Relaxed structures from a DFT study of CH3NCH2 adsorbed on Mo(321)

They can include metastable forms and reference structures, such as a clean host or a free molecule. Learned potentials proposed many of the starting structures, and made any amorphous part.

A slab (C2H5Mo66N), relaxed in rev-vdW-DF2 with the first 30 atoms held:
74
Lattice="9.9571 0 0 -1.9914 11.1768 0 0 0 25" pbc="T T F"
Mo 0 0 6
Mo 7.966 1.863 6
Mo 5.974 3.726 6
Mo 3.983 5.588 6
Mo 1.991 7.451 6
Mo 0 9.314 6
Mo 2.987 0.532 6.841
Mo 0.996 2.395 6.841
Mo 8.961 4.258 6.841
Mo 6.97 6.121 6.841
Mo 4.978 7.983 6.841
Mo 2.987 9.846 6.841
Mo 5.974 1.065 7.683
Mo 3.983 2.927 7.683
Mo 1.991 4.79 7.683
Mo 0 6.653 7.683
Mo 7.966 8.516 7.683
Mo 5.974 10.379 7.683
Mo 8.961 1.597 8.525
Mo 6.97 3.46 8.525
Mo 4.978 5.322 8.525
Mo 2.987 7.185 8.525
Mo 0.996 9.048 8.525
Mo -0.996 10.911 8.525
Mo 3.983 0.266 9.366
Mo 1.991 2.129 9.366
Mo 0 3.992 9.366
Mo 7.966 5.854 9.366
Mo 5.974 7.717 9.366
Mo 3.983 9.58 9.366
Mo 6.987 0.784 10.222
Mo 5.002 2.662 10.213
Mo 3.01 4.524 10.216
Mo 1.02 6.381 10.216
Mo -0.974 8.245 10.219
Mo 6.99 10.102 10.218
Mo 0.035 1.299 11.07
Mo 8.001 3.165 11.07
Mo 6.015 5.029 11.066
Mo 4.02 6.906 11.072
Mo 2.024 8.749 11.059
Mo 0.034 10.62 11.071
Mo 3.025 1.859 11.895
Mo 1.033 3.705 11.9
Mo -0.951 5.569 11.905
Mo 7.016 7.434 11.895
Mo 4.998 9.316 11.925
Mo 2.993 11.171 11.874
Mo 8.002 0.504 12.773
Mo 6.004 2.353 12.772
Mo 4.011 4.242 12.769
Mo 2.03 6.113 12.777
Mo 0.031 7.974 12.77
Mo 7.991 9.824 12.782
Mo 0.966 1.101 13.486
Mo 8.932 2.937 13.476
Mo 6.946 4.813 13.484
Mo 4.984 6.675 13.475
Mo 2.995 8.537 13.526
Mo 0.974 10.438 13.455
Mo 3.982 1.577 14.23
Mo 1.961 3.438 14.218
Mo -0.012 5.29 14.212
Mo 7.947 7.151 14.23
Mo 5.959 8.977 14.282
Mo 3.891 10.903 14.329
H 3.282 8.2 15.75
C 3.446 9.308 15.831
N 4.816 9.713 15.902
H 2.791 9.727 16.611
H 6.241 10.867 16.931
C 5.283 10.366 17.127
H 4.556 11.12 17.479
H 5.419 9.618 17.926

A slab (C2H5Mo66N), relaxed in rev-vdW-DF2 with the first 30 atoms held:
74
Lattice="9.9571 0 0 -1.9914 11.1768 0 0 0 25" pbc="T T F"
Mo 0 0 6
Mo 7.966 1.863 6
Mo 5.974 3.726 6
Mo 3.983 5.588 6
Mo 1.991 7.451 6
Mo 0 9.314 6
Mo 2.987 0.532 6.841
Mo 0.996 2.395 6.841
Mo 8.961 4.258 6.841
Mo 6.97 6.121 6.841
Mo 4.978 7.983 6.841
Mo 2.987 9.846 6.841
Mo 5.974 1.065 7.683
Mo 3.983 2.927 7.683
Mo 1.991 4.79 7.683
Mo 0 6.653 7.683
Mo 7.966 8.516 7.683
Mo 5.974 10.379 7.683
Mo 8.961 1.597 8.525
Mo 6.97 3.46 8.525
Mo 4.978 5.322 8.525
Mo 2.987 7.185 8.525
Mo 0.996 9.048 8.525
Mo -0.996 10.911 8.525
Mo 3.983 0.266 9.366
Mo 1.991 2.129 9.366
Mo 0 3.992 9.366
Mo 7.966 5.854 9.366
Mo 5.974 7.717 9.366
Mo 3.983 9.58 9.366
Mo 6.998 0.784 10.212
Mo 4.992 2.652 10.202
Mo 2.993 4.518 10.182
Mo 1.015 6.385 10.222
Mo -0.975 8.243 10.219
Mo 6.993 10.104 10.221
Mo 0.05 1.308 11.078
Mo 8.009 3.17 11.067
Mo 6.009 5.028 11.061
Mo 4.022 6.888 11.078
Mo 2.026 8.757 11.071
Mo 0.042 10.622 11.08
Mo 3.026 1.857 11.923
Mo 1.027 3.721 11.884
Mo -0.958 5.566 11.906
Mo 7.002 7.409 11.92
Mo 5.014 9.278 11.913
Mo 3.023 11.138 11.904
Mo 6.022 2.333 12.728
Mo 4.017 4.269 12.71
Mo 8.005 0.508 12.781
Mo 1.992 6.11 12.758
Mo 0.007 7.986 12.789
Mo 7.991 9.828 12.768
Mo 1.01 1.112 13.503
Mo 8.952 2.944 13.488
Mo 6.904 4.744 13.511
Mo 4.909 6.67 13.539
Mo 2.943 8.534 13.494
Mo 0.982 10.401 13.492
Mo 4.054 1.669 14.235
Mo -0.015 5.292 14.225
Mo 7.926 7.168 14.22
Mo 5.951 9.005 14.221
Mo 3.96 10.893 14.23
Mo 1.958 3.49 14.278
C 4.758 4.617 14.898
H 5.81 4.36 15.29
N 3.846 3.549 15.378
H 4.502 5.578 15.451
C 3.777 3.492 16.852
H 3.07 2.707 17.162
H 4.769 3.256 17.277
H 3.439 4.458 17.268

A slab (C2H5Mo66N), relaxed in rev-vdW-DF2 with the first 30 atoms held:
74
Lattice="9.9571 0 0 -1.9914 11.1768 0 0 0 25" pbc="T T F"
Mo 0 0 6
Mo 7.966 1.863 6
Mo 5.974 3.726 6
Mo 3.983 5.588 6
Mo 1.991 7.451 6
Mo 0 9.314 6
Mo 2.987 0.532 6.841
Mo 0.996 2.395 6.841
Mo 8.961 4.258 6.841
Mo 6.97 6.121 6.841
Mo 4.978 7.983 6.841
Mo 2.987 9.846 6.841
Mo 5.974 1.065 7.683
Mo 3.983 2.927 7.683
Mo 1.991 4.79 7.683
Mo 0 6.653 7.683
Mo 7.966 8.516 7.683
Mo 5.974 10.379 7.683
Mo 8.961 1.597 8.525
Mo 6.97 3.46 8.525
Mo 4.978 5.322 8.525
Mo 2.987 7.185 8.525
Mo 0.996 9.048 8.525
Mo -0.996 10.911 8.525
Mo 3.983 0.266 9.366
Mo 1.991 2.129 9.366
Mo 0 3.992 9.366
Mo 7.966 5.854 9.366
Mo 5.974 7.717 9.366
Mo 3.983 9.58 9.366
Mo 6.992 0.796 10.22
Mo 5.003 2.656 10.218
Mo 3.008 4.519 10.217
Mo 1.015 6.38 10.213
Mo -0.979 8.243 10.216
Mo 6.989 10.101 10.225
Mo 4.002 6.902 11.027
Mo 0.036 1.3 11.071
Mo 8 3.178 11.084
Mo 6.017 5.037 11.083
Mo 2.03 8.759 11.067
Mo 0.041 10.623 11.07
Mo 3.027 1.841 11.902
Mo 1.029 3.698 11.908
Mo -0.954 5.562 11.896
Mo 6.999 7.442 11.902
Mo 5 9.3 11.897
Mo 3.035 11.163 11.907
Mo 7.997 0.5 12.785
Mo 6.001 2.398 12.785
Mo 3.997 4.241 12.757
Mo 2.017 6.109 12.761
Mo 0.06 7.978 12.758
Mo 7.987 9.812 12.796
Mo 0.965 1.07 13.482
Mo 8.935 2.964 13.49
Mo 4.932 6.651 13.473
Mo 2.997 8.555 13.471
Mo 0.972 10.416 13.486
Mo 6.941 4.837 13.557
Mo 3.957 1.577 14.215
Mo 1.969 3.426 14.21
Mo -0.023 5.328 14.225
Mo 7.972 7.137 14.235
Mo 4.001 10.877 14.243
Mo 5.935 9.061 14.313
H 4.873 6.299 15.548
C 6.019 6.273 15.487
N 6.599 7.574 15.784
H 6.312 5.473 16.194
C 6.873 7.882 17.191
H 7.416 8.836 17.261
H 7.495 7.092 17.649
H 5.933 7.962 17.763

A slab (C2H5Mo66N), relaxed in rev-vdW-DF2 with the first 30 atoms held:
74
Lattice="9.9571 0 0 -1.9914 11.1768 0 0 0 25" pbc="T T F"
Mo 0 0 6
Mo 7.966 1.863 6
Mo 5.974 3.726 6
Mo 3.983 5.588 6
Mo 1.991 7.451 6
Mo 0 9.314 6
Mo 2.987 0.532 6.841
Mo 0.996 2.395 6.841
Mo 8.961 4.258 6.841
Mo 6.97 6.121 6.841
Mo 4.978 7.983 6.841
Mo 2.987 9.846 6.841
Mo 5.974 1.065 7.683
Mo 3.983 2.927 7.683
Mo 1.991 4.79 7.683
Mo 0 6.653 7.683
Mo 7.966 8.516 7.683
Mo 5.974 10.379 7.683
Mo 8.961 1.597 8.525
Mo 6.97 3.46 8.525
Mo 4.978 5.322 8.525
Mo 2.987 7.185 8.525
Mo 0.996 9.048 8.525
Mo -0.996 10.911 8.525
Mo 3.983 0.266 9.366
Mo 1.991 2.129 9.366
Mo 0 3.992 9.366
Mo 7.966 5.854 9.366
Mo 5.974 7.717 9.366
Mo 3.983 9.58 9.366
Mo 6.992 0.793 10.208
Mo 5 2.649 10.221
Mo 3.012 4.52 10.219
Mo 1.02 6.381 10.213
Mo -0.977 8.244 10.218
Mo 6.988 10.104 10.212
Mo 0.026 10.633 11.041
Mo 0.049 1.306 11.063
Mo 8.005 3.17 11.07
Mo 6.008 5.029 11.07
Mo 4.014 6.909 11.086
Mo 2.031 8.764 11.091
Mo 3.022 1.844 11.9
Mo 1.045 3.709 11.907
Mo -0.958 5.559 11.899
Mo 7.002 7.424 11.903
Mo 5.019 9.295 11.912
Mo 3.027 11.144 11.901
Mo 0.01 7.969 12.722
Mo 8.046 0.528 12.759
Mo 5.992 2.361 12.775
Mo 4.007 4.238 12.783
Mo 2.01 6.131 12.787
Mo 8.007 9.833 12.763
Mo 1.008 1.089 13.482
Mo 8.932 2.965 13.485
Mo 6.933 4.794 13.48
Mo 4.945 6.689 13.495
Mo 0.971 10.395 13.541
Mo 2.949 8.526 13.608
Mo 3.966 1.557 14.245
Mo 1.993 3.431 14.229
Mo -0.036 5.292 14.216
Mo 7.94 7.151 14.2
Mo 5.976 9.048 14.229
Mo 4.076 10.895 14.217
N 1.793 9.466 15.266
C 2.306 10.773 15.675
H 0.738 7.774 15.93
H 3.338 10.65 16.178
C 1.19 8.686 16.349
H 3.68 0.066 16.467
H 0.404 9.274 16.856
H 1.958 8.398 17.089

A slab (C2H5Mo66N), relaxed in rev-vdW-DF2 with the first 30 atoms held:
74
Lattice="9.9571 0 0 -1.9914 11.1768 0 0 0 25" pbc="T T F"
Mo 0 0 6
Mo 7.966 1.863 6
Mo 5.974 3.726 6
Mo 3.983 5.588 6
Mo 1.991 7.451 6
Mo 0 9.314 6
Mo 2.987 0.532 6.841
Mo 0.996 2.395 6.841
Mo 8.961 4.258 6.841
Mo 6.97 6.121 6.841
Mo 4.978 7.983 6.841
Mo 2.987 9.846 6.841
Mo 5.974 1.065 7.683
Mo 3.983 2.927 7.683
Mo 1.991 4.79 7.683
Mo 0 6.653 7.683
Mo 7.966 8.516 7.683
Mo 5.974 10.379 7.683
Mo 8.961 1.597 8.525
Mo 6.97 3.46 8.525
Mo 4.978 5.322 8.525
Mo 2.987 7.185 8.525
Mo 0.996 9.048 8.525
Mo -0.996 10.911 8.525
Mo 3.983 0.266 9.366
Mo 1.991 2.129 9.366
Mo 0 3.992 9.366
Mo 7.966 5.854 9.366
Mo 5.974 7.717 9.366
Mo 3.983 9.58 9.366
Mo 6.995 0.794 10.219
Mo 5.003 2.656 10.214
Mo 3.006 4.519 10.219
Mo 1.014 6.378 10.212
Mo -0.973 8.245 10.208
Mo 6.991 10.101 10.22
Mo 4.009 6.907 11.041
Mo 0.034 1.304 11.07
Mo 7.997 3.184 11.086
Mo 6.014 5.038 11.091
Mo 2.041 8.757 11.063
Mo 0.039 10.622 11.07
Mo 3.025 1.833 11.899
Mo 1.028 3.698 11.903
Mo -0.955 5.57 11.912
Mo 7.01 7.419 11.9
Mo 5.014 9.295 11.9
Mo 3.036 11.161 11.907
Mo 3.993 4.243 12.723
Mo 7.99 0.513 12.783
Mo 5.994 2.405 12.788
Mo 2.033 6.108 12.763
Mo 0.081 7.979 12.758
Mo 7.984 9.812 12.775
Mo 0.959 1.069 13.48
Mo 8.928 2.964 13.495
Mo 4.955 6.67 13.541
Mo 3 8.54 13.482
Mo 0.967 10.416 13.485
Mo 6.932 4.8 13.608
Mo 3.947 1.566 14.216
Mo 1.966 3.426 14.2
Mo 0.001 5.323 14.229
Mo 8.059 7.171 14.217
Mo 5.958 9.009 14.245
Mo 3.985 10.882 14.229
N 5.776 5.741 15.266
C 6.291 7.047 15.676
H 4.71 4.054 15.928
H 7.323 6.924 16.177
C 5.168 4.962 16.348
H 5.673 7.519 16.466
H 4.386 5.556 16.856
H 5.934 4.668 17.088
